Crystal record: SrCaZnAs2 (Cmc21)

The starting structure is a guess, made by putting other elements into another crystal's structure, and relaxing or resizing it with learned potentials.

HSE06: hybrid DFT (our DFT code), gave the structure
r2SCAN: meta-GGA DFT (our DFT code), relaxed for itself
PET-MAD-S 1.6: machine-learned potential, relaxed for itself
r2SCAN+D4: meta-GGA DFT (our DFT code), relaxed for itself

Computing times, on virtual CPUs of a shared AMD EPYC server
Method | k-points | One run
HSE06 (our DFT code) | 6×4×6 | 71 s on 6 CPUs
HSE06 (VASP) | 4×2×4 | not given
r2SCAN (our DFT code) | 6×4×6 | 98 s on 2 CPUs
r2SCAN+D4 (our DFT code) | 6×4×6 | 83 s on 1 CPU
PET-MAD-S 1.6 | n/a | under 1 s on 1 CPU
One run is the wall time to compute the 10-atom cell from scratch, at fixed geometry with those k-points, plus any analysis of its bands, orbitals and charges, which differs between methods. Semilocal runs correct the energies, forces and stresses of HSE06 (VASP) for a coarse k-mesh, and a single run's time leaves them out.

The crystal is orthorhombic, Cmc21 (No. 36), with a = 4.285 Å, b = 16.664 Å, c = 7.088 Å. Its sites are Ca 4a (0, 0.0260, 0.687); Zn 4a (0, 0.5922, 0.345); As 4a (0, 0.1644, 0.438), 4a (0, 0.4402, 0.478); Sr 4a (0, 0.2023, 0.001). Sr has 5 As at 3.12 to 3.20 Å.

At 0 K, PBEsol in our DFT code finds no imaginary vibration at the zone centre.

Band gap (eV): HSE06 gives 1.40, r2SCAN gives 1.10, r2SCAN+D4 gives 1.08
Formation energy (eV/atom): HSE06 gives −1.127, r2SCAN gives −1.192, PET-MAD-S 1.6 gives −1.195
Volume per atom (Å³): HSE06 gives 25.31, r2SCAN gives 25.08, PET-MAD-S 1.6 gives 24.98, r2SCAN+D4 gives 24.80
Bulk modulus (GPa): PET-MAD-S 1.6 gives 46
Harmonic-mean electron mass (m_e): r2SCAN gives 0.316, r2SCAN+D4 gives 0.314
Harmonic-mean hole mass (m_e): r2SCAN gives 0.30, r2SCAN+D4 gives 0.28

In HSE06 the gap is nearly direct; the valence edge is mainly As p. Local-orbital PBEsol in the program CP2K disagrees on the harmonic-mean electron mass, giving 0.096 m_e. LDA in the program GPAW disagrees on the band gap, giving 0.59 eV.